Relaxed structures from a DFT study of F at the coincidence interface of Mo(110) with Ti-terminated TiN(111)

They can include metastable forms and reference structures, such as a clean host or a free molecule. Learned potentials proposed many of the starting structures, and made any amorphous part.

A slab (FMo84N39Ti52, net moment 8.1 μB), relaxed in r2SCAN with the first 40 atoms held:
176
Lattice="7.2762 2.5725 0 -1.819 12.8626 0 0 0 33.65" pbc="T T F"
N 1.835 0.884 12.577
N 0.319 3.456 12.578
N 3.259 3.461 12.578
N 6.189 3.461 12.577
N 1.681 6.017 12.583
N 4.643 6.024 12.578
N 0.082 8.575 12.595
N 3.031 8.578 12.595
N 5.992 8.583 12.59
N -1.424 11.161 12.583
N 1.496 11.155 12.588
N 4.421 11.15 12.592
N 2.935 13.741 12.579
Ti 1.846 2.611 13.77
Ti 4.768 2.605 13.777
Ti 0.226 5.182 13.75
Ti 3.209 5.189 13.752
Ti 6.176 5.189 13.76
Ti 1.546 7.737 13.759
Ti 4.521 7.745 13.751
Ti -0.001 10.304 13.781
Ti 2.92 10.304 13.777
Ti 5.861 10.306 13.769
Ti -1.424 12.889 13.78
Ti 1.472 12.885 13.781
Ti 4.369 12.88 13.781
Mo 1.382 1.33 16.116
Mo 5.931 3.897 16.137
Mo -0.294 6.532 16.12
Mo 2.426 6.517 16.117
Mo 5.132 6.501 16.129
Mo -1.203 9.114 16.118
Mo 1.534 9.121 16.127
Mo 4.26 9.118 16.127
Mo 0.562 11.66 16.099
Mo 3.323 11.675 16.106
Mo 2.311 14.204 16.103
Mo 5.072 14.217 16.098
Mo 0.544 3.909 16.151
Mo 3.229 3.897 16.155
Ti 1.795 2.604 6.5
Ti 4.732 2.603 6.501
Ti 0.252 5.179 6.499
Ti 3.193 5.178 6.499
Ti 6.132 5.177 6.5
Ti 1.647 7.751 6.5
Ti 4.588 7.751 6.5
Ti 0.105 10.322 6.502
Ti 3.043 10.323 6.502
Ti 5.983 10.323 6.501
Ti -1.427 12.893 6.501
Ti 1.509 12.894 6.502
Ti 4.445 12.894 6.502
N 0.342 1.745 7.635
N 3.278 1.745 7.637
N 1.742 4.319 7.634
N 4.68 4.318 7.634
N 0.196 6.888 7.636
N 3.137 6.89 7.635
N 6.078 6.891 7.634
N 1.591 9.459 7.639
N 4.531 9.46 7.638
N 0.055 12.033 7.64
N 2.991 12.032 7.641
N 5.929 12.031 7.64
N 4.395 14.606 7.639
Ti 1.824 0.884 8.855
Ti 0.289 3.459 8.851
Ti 3.228 3.459 8.852
Ti 6.165 3.458 8.854
Ti 1.683 6.029 8.852
Ti 4.625 6.031 8.851
Ti 0.136 8.598 8.857
Ti 3.076 8.599 8.855
Ti 6.017 8.601 8.854
Ti -1.401 11.171 8.857
Ti 1.536 11.17 8.857
Ti 4.473 11.169 8.858
Ti 2.94 13.745 8.856
N 1.789 2.6 10.114
N 4.723 2.6 10.116
N 0.242 5.168 10.114
N 3.186 5.169 10.113
N 6.127 5.171 10.113
N 1.625 7.738 10.118
N 4.571 7.739 10.115
N 0.079 10.311 10.122
N 3.017 10.31 10.122
N 5.958 10.31 10.121
N -1.441 12.889 10.118
N 1.49 12.887 10.12
N 4.422 12.885 10.121
Ti 0.354 1.742 11.386
Ti 3.289 1.742 11.386
Ti 1.744 4.31 11.38
Ti 4.69 4.313 11.383
Ti 0.168 6.869 11.377
Ti 3.118 6.873 11.375
Ti 6.07 6.878 11.376
Ti 1.562 9.44 11.381
Ti 4.5 9.439 11.379
Ti 0.05 12.024 11.383
Ti 2.976 12.02 11.382
Ti 5.905 12.016 11.381
Ti 4.4 14.601 11.385
Mo 2.361 2.641 18.339
Mo 5.093 2.641 18.332
Mo 0.578 7.797 18.344
Mo -0.345 10.373 18.32
Mo 2.391 10.373 18.323
Mo 5.124 10.371 18.332
Mo -1.271 12.935 18.32
Mo 1.461 12.938 18.317
Mo 4.196 12.944 18.316
Mo -0.368 2.646 18.352
Mo 1.465 5.225 18.372
Mo 4.184 5.223 18.362
Mo 3.304 7.797 18.359
Mo 6.023 7.798 18.369
Mo 1.463 1.359 20.559
Mo 0.561 3.933 20.571
Mo 3.287 3.933 20.569
Mo 6.011 3.932 20.561
Mo -0.353 6.515 20.573
Mo 2.378 6.512 20.573
Mo 5.108 6.511 20.576
Mo -1.256 9.084 20.557
Mo 1.472 9.085 20.564
Mo 4.195 9.087 20.567
Mo 0.563 11.652 20.55
Mo 3.292 11.652 20.554
Mo 2.374 14.223 20.552
Mo 5.105 14.222 20.552
Mo 2.38 2.649 22.793
Mo 5.11 2.649 22.792
Mo -0.348 2.651 22.8
Mo 1.469 5.227 22.801
Mo 4.197 5.222 22.8
Mo 0.559 7.797 22.797
Mo 3.287 7.798 22.808
Mo 6.016 7.798 22.803
Mo -0.353 10.365 22.791
Mo 2.381 10.365 22.803
Mo 5.105 10.368 22.803
Mo -1.261 12.941 22.786
Mo 1.471 12.937 22.79
Mo 4.195 12.941 22.785
Mo 1.472 1.36 25.03
Mo 0.564 3.936 25.032
Mo 3.292 3.932 25.032
Mo 6.02 3.933 25.035
Mo -0.347 6.515 25.044
Mo 2.387 6.503 25.043
Mo 5.112 6.506 25.04
Mo -1.255 9.086 25.026
Mo 0.553 11.656 25.014
Mo 2.376 14.225 25.023
Mo 5.105 14.222 25.028
Mo 1.475 9.084 25.056
Mo 4.2 9.081 25.066
Mo 3.289 11.648 25.051
Mo 0.506 7.779 27.15
Mo 4.189 12.963 27.145
Mo -0.339 2.64 27.166
Mo 5.11 2.647 27.159
Mo 2.4 2.657 27.156
Mo 1.493 5.223 27.166
Mo 4.203 5.25 27.168
Mo 3.337 7.746 27.209
Mo 6.089 7.738 27.159
Mo -0.347 10.363 27.159
Mo 2.302 10.412 27.183
Mo 5.141 10.361 27.211
Mo -1.245 12.933 27.154
Mo 1.475 12.928 27.161
F 3.582 9.511 28.64

A slab (FMo84N39Ti52, net moment 8.1 μB), relaxed in r2SCAN with the first 40 atoms held:
176
Lattice="7.2762 2.5725 0 -1.819 12.8626 0 0 0 33.65" pbc="T T F"
N 1.835 0.884 12.577
N 0.319 3.456 12.578
N 3.259 3.461 12.578
N 6.189 3.461 12.577
N 1.681 6.017 12.583
N 4.643 6.024 12.578
N 0.082 8.575 12.595
N 3.031 8.578 12.595
N 5.992 8.583 12.59
N -1.424 11.161 12.583
N 1.496 11.155 12.588
N 4.421 11.15 12.592
N 2.935 13.741 12.579
Ti 1.846 2.611 13.77
Ti 4.768 2.605 13.777
Ti 0.226 5.182 13.75
Ti 3.209 5.189 13.752
Ti 6.176 5.189 13.76
Ti 1.546 7.737 13.759
Ti 4.521 7.745 13.751
Ti -0.001 10.304 13.781
Ti 2.92 10.304 13.777
Ti 5.861 10.306 13.769
Ti -1.424 12.889 13.78
Ti 1.472 12.885 13.781
Ti 4.369 12.88 13.781
Mo 1.382 1.33 16.116
Mo 5.931 3.897 16.137
Mo -0.294 6.532 16.12
Mo 2.426 6.517 16.117
Mo 5.132 6.501 16.129
Mo -1.203 9.114 16.118
Mo 1.534 9.121 16.127
Mo 4.26 9.118 16.127
Mo 0.562 11.66 16.099
Mo 3.323 11.675 16.106
Mo 2.311 14.204 16.103
Mo 5.072 14.217 16.098
Mo 0.544 3.909 16.151
Mo 3.229 3.897 16.155
Ti 1.795 2.604 6.5
Ti 4.732 2.603 6.501
Ti 0.252 5.179 6.499
Ti 3.193 5.178 6.499
Ti 6.132 5.177 6.5
Ti 1.647 7.751 6.5
Ti 4.588 7.751 6.499
Ti 0.105 10.322 6.502
Ti 3.043 10.323 6.502
Ti 5.983 10.323 6.501
Ti -1.427 12.893 6.501
Ti 1.509 12.893 6.502
Ti 4.445 12.894 6.502
N 0.342 1.745 7.635
N 3.278 1.745 7.637
N 1.742 4.319 7.634
N 4.68 4.319 7.634
N 0.196 6.888 7.636
N 3.137 6.89 7.635
N 6.078 6.891 7.634
N 1.591 9.459 7.639
N 4.531 9.46 7.637
N 0.055 12.033 7.64
N 2.991 12.032 7.64
N 5.929 12.031 7.64
N 4.395 14.606 7.638
Ti 1.824 0.884 8.855
Ti 0.289 3.459 8.851
Ti 3.228 3.459 8.852
Ti 6.165 3.458 8.854
Ti 1.683 6.029 8.852
Ti 4.625 6.031 8.851
Ti 0.136 8.598 8.857
Ti 3.076 8.599 8.855
Ti 6.017 8.601 8.854
Ti -1.401 11.171 8.857
Ti 1.536 11.17 8.857
Ti 4.473 11.169 8.858
Ti 2.94 13.745 8.856
N 1.789 2.6 10.114
N 4.723 2.6 10.116
N 0.242 5.168 10.114
N 3.186 5.169 10.113
N 6.127 5.171 10.113
N 1.625 7.738 10.118
N 4.571 7.739 10.115
N 0.079 10.311 10.122
N 3.017 10.31 10.122
N 5.958 10.31 10.121
N -1.441 12.889 10.118
N 1.49 12.887 10.12
N 4.422 12.885 10.121
Ti 0.354 1.743 11.386
Ti 3.289 1.742 11.386
Ti 1.744 4.31 11.38
Ti 4.69 4.313 11.383
Ti 0.168 6.868 11.377
Ti 3.118 6.873 11.375
Ti 6.07 6.878 11.376
Ti 1.562 9.44 11.381
Ti 4.5 9.439 11.379
Ti 0.05 12.024 11.383
Ti 2.976 12.02 11.382
Ti 5.905 12.016 11.381
Ti 4.4 14.601 11.385
Mo -0.367 2.645 18.349
Mo 2.363 2.64 18.342
Mo 5.093 2.641 18.331
Mo 0.578 7.798 18.344
Mo -0.346 10.374 18.319
Mo 2.39 10.374 18.325
Mo 5.124 10.372 18.331
Mo -1.271 12.934 18.322
Mo 1.462 12.94 18.316
Mo 4.196 12.944 18.317
Mo 1.465 5.224 18.368
Mo 4.185 5.222 18.364
Mo 3.304 7.798 18.356
Mo 6.024 7.798 18.369
Mo 1.465 1.359 20.559
Mo 0.561 3.932 20.57
Mo 3.288 3.931 20.565
Mo 6.013 3.929 20.564
Mo -0.351 6.514 20.568
Mo 2.379 6.513 20.571
Mo 5.108 6.509 20.569
Mo -1.257 9.086 20.56
Mo 1.471 9.087 20.561
Mo 4.197 9.09 20.568
Mo 0.562 11.652 20.555
Mo 3.29 11.656 20.555
Mo 2.375 14.221 20.557
Mo 5.105 14.224 20.553
Mo 2.382 2.648 22.797
Mo 5.108 2.65 22.789
Mo -0.35 2.653 22.794
Mo 1.471 5.224 22.794
Mo 4.2 5.224 22.798
Mo 0.56 7.801 22.798
Mo 3.289 7.797 22.797
Mo 6.02 7.798 22.799
Mo -0.351 10.369 22.79
Mo 2.378 10.37 22.801
Mo 5.106 10.372 22.798
Mo -1.26 12.935 22.793
Mo 1.472 12.936 22.802
Mo 4.196 12.94 22.799
Mo 1.465 1.364 25.017
Mo 0.563 3.934 25.035
Mo 3.288 3.934 25.029
Mo 6.017 3.931 25.032
Mo -0.347 6.512 25.031
Mo 2.381 6.508 25.033
Mo 5.109 6.508 25.038
Mo -1.256 9.089 25.038
Mo 1.477 9.079 25.038
Mo 4.201 9.082 25.037
Mo 5.114 14.229 25.025
Mo 0.569 11.655 25.052
Mo 3.293 11.654 25.061
Mo 2.382 14.219 25.052
Mo 5.104 2.674 27.146
Mo -0.401 10.352 27.148
Mo -0.333 2.645 27.155
Mo 2.389 2.638 27.163
Mo 1.489 5.232 27.156
Mo 4.201 5.221 27.159
Mo 0.58 7.796 27.166
Mo 3.289 7.824 27.167
Mo 6.024 7.787 27.166
Mo 2.425 10.32 27.209
Mo 5.177 10.313 27.157
Mo -1.251 12.936 27.159
Mo 4.234 12.93 27.208
Mo 1.395 12.985 27.183
F 2.673 12.079 28.639

A slab (FMo84N39Ti52, net moment 8.1 μB), relaxed in r2SCAN with the first 40 atoms held:
176
Lattice="7.2762 2.5725 0 -1.819 12.8626 0 0 0 33.65" pbc="T T F"
N 1.835 0.884 12.577
N 0.319 3.456 12.578
N 3.259 3.461 12.578
N 6.189 3.461 12.577
N 1.681 6.017 12.583
N 4.643 6.024 12.578
N 0.082 8.575 12.595
N 3.031 8.578 12.595
N 5.992 8.583 12.59
N -1.424 11.161 12.583
N 1.496 11.155 12.588
N 4.421 11.15 12.592
N 2.935 13.741 12.579
Ti 1.846 2.611 13.77
Ti 4.768 2.605 13.777
Ti 0.226 5.182 13.75
Ti 3.209 5.189 13.752
Ti 6.176 5.189 13.76
Ti 1.546 7.737 13.759
Ti 4.521 7.745 13.751
Ti -0.001 10.304 13.781
Ti 2.92 10.304 13.777
Ti 5.861 10.306 13.769
Ti -1.424 12.889 13.78
Ti 1.472 12.885 13.781
Ti 4.369 12.88 13.781
Mo 1.382 1.33 16.116
Mo 5.931 3.897 16.137
Mo -0.294 6.532 16.12
Mo 2.426 6.517 16.117
Mo 5.132 6.501 16.129
Mo -1.203 9.114 16.118
Mo 1.534 9.121 16.127
Mo 4.26 9.118 16.127
Mo 0.562 11.66 16.099
Mo 3.323 11.675 16.106
Mo 2.311 14.204 16.103
Mo 5.072 14.217 16.098
Mo 0.544 3.909 16.151
Mo 3.229 3.897 16.155
Ti 1.795 2.604 6.5
Ti 4.732 2.603 6.501
Ti 0.252 5.179 6.499
Ti 3.193 5.178 6.499
Ti 6.132 5.177 6.5
Ti 1.647 7.751 6.5
Ti 4.588 7.751 6.5
Ti 0.105 10.322 6.502
Ti 3.043 10.323 6.502
Ti 5.983 10.323 6.501
Ti -1.427 12.893 6.501
Ti 1.509 12.893 6.502
Ti 4.445 12.894 6.502
N 0.342 1.745 7.635
N 3.278 1.745 7.637
N 1.742 4.319 7.634
N 4.68 4.318 7.634
N 0.196 6.888 7.636
N 3.137 6.89 7.635
N 6.078 6.891 7.634
N 1.591 9.459 7.639
N 4.531 9.46 7.638
N 0.055 12.032 7.64
N 2.991 12.032 7.641
N 5.929 12.031 7.64
N 4.395 14.606 7.639
Ti 1.824 0.884 8.855
Ti 0.289 3.459 8.851
Ti 3.228 3.459 8.852
Ti 6.165 3.458 8.854
Ti 1.683 6.029 8.852
Ti 4.625 6.031 8.851
Ti 0.136 8.598 8.857
Ti 3.076 8.599 8.856
Ti 6.017 8.601 8.854
Ti -1.401 11.171 8.857
Ti 1.536 11.17 8.857
Ti 4.473 11.169 8.858
Ti 2.94 13.745 8.856
N 1.789 2.6 10.114
N 4.723 2.6 10.116
N 0.241 5.168 10.114
N 3.186 5.169 10.113
N 6.127 5.171 10.113
N 1.625 7.738 10.118
N 4.571 7.739 10.115
N 0.079 10.311 10.122
N 3.017 10.31 10.122
N 5.958 10.31 10.121
N -1.441 12.889 10.118
N 1.49 12.887 10.12
N 4.422 12.885 10.121
Ti 0.354 1.742 11.386
Ti 3.289 1.742 11.386
Ti 1.744 4.31 11.38
Ti 4.69 4.313 11.383
Ti 0.168 6.869 11.377
Ti 3.118 6.873 11.375
Ti 6.07 6.878 11.377
Ti 1.562 9.44 11.381
Ti 4.5 9.439 11.379
Ti 0.05 12.024 11.383
Ti 2.976 12.02 11.382
Ti 5.905 12.016 11.382
Ti 4.4 14.601 11.385
Mo 2.362 2.642 18.341
Mo 5.092 2.642 18.332
Mo 0.58 7.796 18.342
Mo -0.346 10.372 18.319
Mo 2.391 10.373 18.323
Mo 5.124 10.37 18.332
Mo -1.272 12.935 18.319
Mo 1.461 12.939 18.318
Mo 4.196 12.944 18.314
Mo -0.368 2.646 18.352
Mo 1.465 5.224 18.373
Mo 4.183 5.222 18.363
Mo 3.305 7.796 18.359
Mo 6.023 7.797 18.369
Mo 0.561 11.653 20.548
Mo 1.463 1.361 20.56
Mo 0.56 3.933 20.573
Mo 3.286 3.933 20.572
Mo 6.012 3.931 20.563
Mo -0.351 6.512 20.573
Mo 2.376 6.512 20.574
Mo 5.108 6.508 20.577
Mo -1.254 9.083 20.555
Mo 1.471 9.082 20.561
Mo 4.197 9.086 20.566
Mo 3.291 11.652 20.552
Mo 2.373 14.223 20.552
Mo 5.105 14.223 20.552
Mo 2.379 2.648 22.797
Mo 5.11 2.65 22.794
Mo -0.349 2.653 22.802
Mo 1.468 5.224 22.809
Mo 4.197 5.224 22.804
Mo 0.562 7.793 22.808
Mo 3.287 7.795 22.807
Mo 6.017 7.796 22.799
Mo -0.349 10.365 22.789
Mo 2.376 10.369 22.787
Mo 5.105 10.365 22.795
Mo -1.258 12.937 22.787
Mo 1.47 12.938 22.789
Mo 4.195 12.942 22.783
Mo 1.473 1.359 25.028
Mo 0.569 3.928 25.042
Mo 3.295 3.931 25.038
Mo 6.022 3.934 25.029
Mo 5.112 6.512 25.045
Mo -1.268 9.085 25.016
Mo 4.201 9.085 25.03
Mo 0.556 11.653 25.022
Mo 3.285 11.651 25.029
Mo 2.381 14.223 25.031
Mo 5.109 14.223 25.027
Mo -0.344 6.509 25.059
Mo 2.382 6.506 25.068
Mo 1.468 9.075 25.054
Mo 5.965 7.778 27.149
Mo 2.369 10.392 27.145
Mo -0.324 2.648 27.166
Mo 5.117 2.639 27.165
Mo 2.385 2.675 27.168
Mo 1.522 5.174 27.21
Mo 4.272 5.164 27.158
Mo 0.482 7.84 27.184
Mo 3.324 7.787 27.21
Mo -0.348 10.356 27.161
Mo 5.109 10.364 27.16
Mo -1.241 12.946 27.155
Mo 1.468 12.937 27.158
Mo 4.209 12.933 27.153
F 1.76 6.935 28.64

A slab (FMo83N39Ti52, net moment 8.1 μB), relaxed in r2SCAN with the first 40 atoms held:
175
Lattice="7.2762 2.5725 0 -1.819 12.8626 0 0 0 33.65" pbc="T T F"
N 1.835 0.884 12.577
N 0.319 3.456 12.578
N 3.259 3.461 12.578
N 6.189 3.461 12.577
N 1.681 6.017 12.583
N 4.643 6.024 12.578
N 0.082 8.575 12.595
N 3.031 8.578 12.595
N 5.992 8.583 12.59
N -1.424 11.161 12.583
N 1.496 11.155 12.588
N 4.421 11.15 12.592
N 2.935 13.741 12.579
Ti 1.846 2.611 13.77
Ti 4.768 2.605 13.777
Ti 0.226 5.182 13.75
Ti 3.209 5.189 13.752
Ti 6.176 5.189 13.76
Ti 1.546 7.737 13.759
Ti 4.521 7.745 13.751
Ti -0.001 10.304 13.781
Ti 2.92 10.304 13.777
Ti 5.861 10.306 13.769
Ti -1.424 12.889 13.78
Ti 1.472 12.885 13.781
Ti 4.369 12.88 13.781
Mo 1.382 1.33 16.116
Mo 5.931 3.897 16.137
Mo -0.294 6.532 16.12
Mo 2.426 6.517 16.117
Mo 5.132 6.501 16.129
Mo -1.203 9.114 16.118
Mo 1.534 9.121 16.127
Mo 4.26 9.118 16.127
Mo 0.562 11.66 16.099
Mo 3.323 11.675 16.106
Mo 2.311 14.204 16.103
Mo 5.072 14.217 16.098
Mo 0.544 3.909 16.151
Mo 3.229 3.897 16.155
Ti 1.795 2.604 6.5
Ti 4.732 2.603 6.501
Ti 0.252 5.179 6.499
Ti 3.193 5.178 6.499
Ti 6.132 5.177 6.5
Ti 1.647 7.751 6.5
Ti 4.588 7.751 6.499
Ti 0.105 10.322 6.502
Ti 3.043 10.323 6.502
Ti 5.983 10.323 6.501
Ti -1.427 12.893 6.501
Ti 1.509 12.894 6.502
Ti 4.445 12.894 6.502
N 0.342 1.745 7.635
N 3.278 1.745 7.637
N 1.742 4.319 7.634
N 4.68 4.319 7.634
N 0.196 6.888 7.636
N 3.137 6.89 7.635
N 6.078 6.891 7.634
N 1.591 9.459 7.639
N 4.531 9.46 7.637
N 0.055 12.033 7.64
N 2.992 12.032 7.64
N 5.929 12.031 7.64
N 4.395 14.606 7.639
Ti 1.824 0.884 8.855
Ti 0.289 3.459 8.851
Ti 3.228 3.459 8.852
Ti 6.165 3.458 8.854
Ti 1.683 6.03 8.852
Ti 4.625 6.031 8.851
Ti 0.136 8.598 8.857
Ti 3.076 8.599 8.855
Ti 6.017 8.601 8.854
Ti -1.401 11.171 8.857
Ti 1.536 11.17 8.857
Ti 4.473 11.169 8.858
Ti 2.94 13.745 8.856
N 1.789 2.6 10.114
N 4.723 2.6 10.116
N 0.242 5.168 10.114
N 3.186 5.169 10.113
N 6.127 5.171 10.113
N 1.625 7.738 10.118
N 4.571 7.739 10.115
N 0.079 10.311 10.122
N 3.017 10.31 10.122
N 5.958 10.31 10.121
N -1.441 12.889 10.118
N 1.49 12.887 10.12
N 4.422 12.885 10.121
Ti 0.354 1.743 11.386
Ti 3.289 1.742 11.386
Ti 1.744 4.31 11.38
Ti 4.69 4.313 11.383
Ti 0.168 6.868 11.377
Ti 3.118 6.873 11.375
Ti 6.071 6.878 11.376
Ti 1.562 9.44 11.38
Ti 4.5 9.439 11.379
Ti 0.05 12.024 11.383
Ti 2.976 12.02 11.382
Ti 5.905 12.016 11.381
Ti 4.4 14.601 11.385
Mo -0.368 2.646 18.348
Mo 2.364 2.638 18.343
Mo 5.092 2.641 18.327
Mo 0.576 7.798 18.346
Mo -0.344 10.372 18.317
Mo 2.389 10.373 18.326
Mo 5.122 10.374 18.33
Mo -1.272 12.932 18.324
Mo 1.463 12.938 18.315
Mo 4.196 12.943 18.319
Mo 1.465 5.225 18.366
Mo 4.183 5.223 18.364
Mo 3.303 7.799 18.357
Mo 6.024 7.798 18.371
Mo 5.108 14.225 20.547
Mo 1.467 1.36 20.554
Mo 0.563 3.931 20.567
Mo 3.288 3.933 20.563
Mo 6.013 3.931 20.561
Mo -0.355 6.514 20.562
Mo 2.372 6.517 20.574
Mo 5.106 6.511 20.569
Mo -1.257 9.084 20.566
Mo 1.472 9.088 20.566
Mo 4.194 9.091 20.566
Mo 0.564 11.651 20.556
Mo 3.291 11.653 20.56
Mo 2.38 14.217 20.559
Mo 2.38 2.645 22.789
Mo 5.106 2.648 22.786
Mo -0.351 2.652 22.783
Mo 1.469 5.227 22.791
Mo 4.195 5.222 22.79
Mo 0.567 7.809 22.81
Mo 3.29 7.799 22.798
Mo 6.018 7.8 22.789
Mo -0.35 10.369 22.79
Mo 2.376 10.366 22.805
Mo 5.112 10.37 22.798
Mo -1.265 12.931 22.79
Mo 1.467 12.936 22.797
Mo 4.19 12.929 22.807
Mo 1.462 1.361 25.003
Mo 0.564 3.927 25.029
Mo 3.283 3.933 25.022
Mo 6.01 3.937 25.028
Mo -0.344 6.517 25.025
Mo 2.382 6.51 25.036
Mo 5.112 6.509 25.018
Mo -1.261 9.101 25.047
Mo 1.467 9.092 25.049
Mo 4.177 9.097 25.041
Mo 3.307 11.67 25.045
Mo 2.387 14.22 25.046
Mo 5.126 14.232 25.005
Mo 0.591 11.651 25.054
Mo -0.348 2.637 27.142
Mo 5.121 2.681 27.115
Mo 1.448 5.207 27.148
Mo 0.502 7.745 27.124
Mo 3.314 7.737 27.123
Mo 5.194 10.292 27.129
Mo -0.444 10.39 27.142
Mo -1.225 12.933 27.147
Mo 2.406 2.617 27.154
Mo 4.166 5.245 27.159
Mo 5.99 7.772 27.155
Mo 4.25 12.924 27.202
Mo 1.411 13.013 27.187
F 2.78 12.288 28.584
